Computed properties of HfNi6As (P4/mmm)

This crystal was derived from TiNi6Sb (P4/mmm; itself a constructed crystal) by replacing Sb by As, then replacing Ti by Hf.

We optimised the atoms and lattice with plane-wave r2SCAN in VASP, keeping the symmetry. For comparison we relaxed it with PBEsol (VASP) and the machine-learned potential MACE-MPA-0.

Computing times, on virtual CPUs of a shared AMD EPYC server
Method | k-points | One run
r2SCAN (VASP) | 10×10×5 | not given
r2SCAN (GPAW) | 10×10×5 | 3.5 min on 8 CPUs
PBEsol (VASP) | 10×10×5 | not given
r2SCAN-L (VASP) | 10×10×5 | not given
MACE-MPA-0 | n/a | under 1 s on 1 CPU
PBEsol+DMFT (w2dynamics) | 14×14×6 | not given
One run is the wall time to compute the 8-atom cell from scratch, at fixed geometry with those k-points, plus any analysis of its bands, orbitals and charges, which differs between methods. DMFT's k-points and times are for primitive cells, which can have fewer atoms, and one run covers its bands and all the iterations of its loop.

The properties listed below are for a state with no moment on Ni. The density of states is a broadened average over interpolated bands, and can be 20% or more from the value at the Fermi level itself.

Property | Method and value
Formation energy (eV/atom) | r2SCAN gives −0.316, PBEsol gives −0.375, MACE-MPA-0 gives −0.340
Volume per atom (Å³) | r2SCAN gives 11.86, PBEsol gives 11.73, MACE-MPA-0 gives 12.23
Bulk modulus (GPa) | MACE-MPA-0 gives 177
Density of states at E_F (states/eV per atom) | r2SCAN gives 0.47, PBEsol gives 0.47

It has no band gap in r2SCAN, and the states at the Fermi level are mainly Ni d. Dynamical mean-field theory (PBEsol+DMFT in w2dynamics; U = 8.5 eV and J = 0.93 eV on Ni d; a static U of 2 eV on As p) describes the paramagnet at 600 K. Such results depend on U and J, and some true Mott insulators stay metals. The paramagnet is a Fermi liquid. It has a mass enhancement of 1.4 and no large unscreened d moment.

At 0 K, MACE-MPA-0 finds no imaginary vibration in a supercell of 32 atoms.

The crystal is tetragonal (P4/mmm). Its primitive cell in fractional coordinates:
a, b, c = 3.632, 3.632, 7.192 Å; α, β, γ = 90°, 90°, 90°
Hf 0 0 0
Ni 0.5 0.5 0
Ni 0.5 0.5 0.5
Ni 0 0.5 0.2613
Ni 0 0.5 0.7387
Ni 0.5 0 0.2613
Ni 0.5 0 0.7387
As 0 0 0.5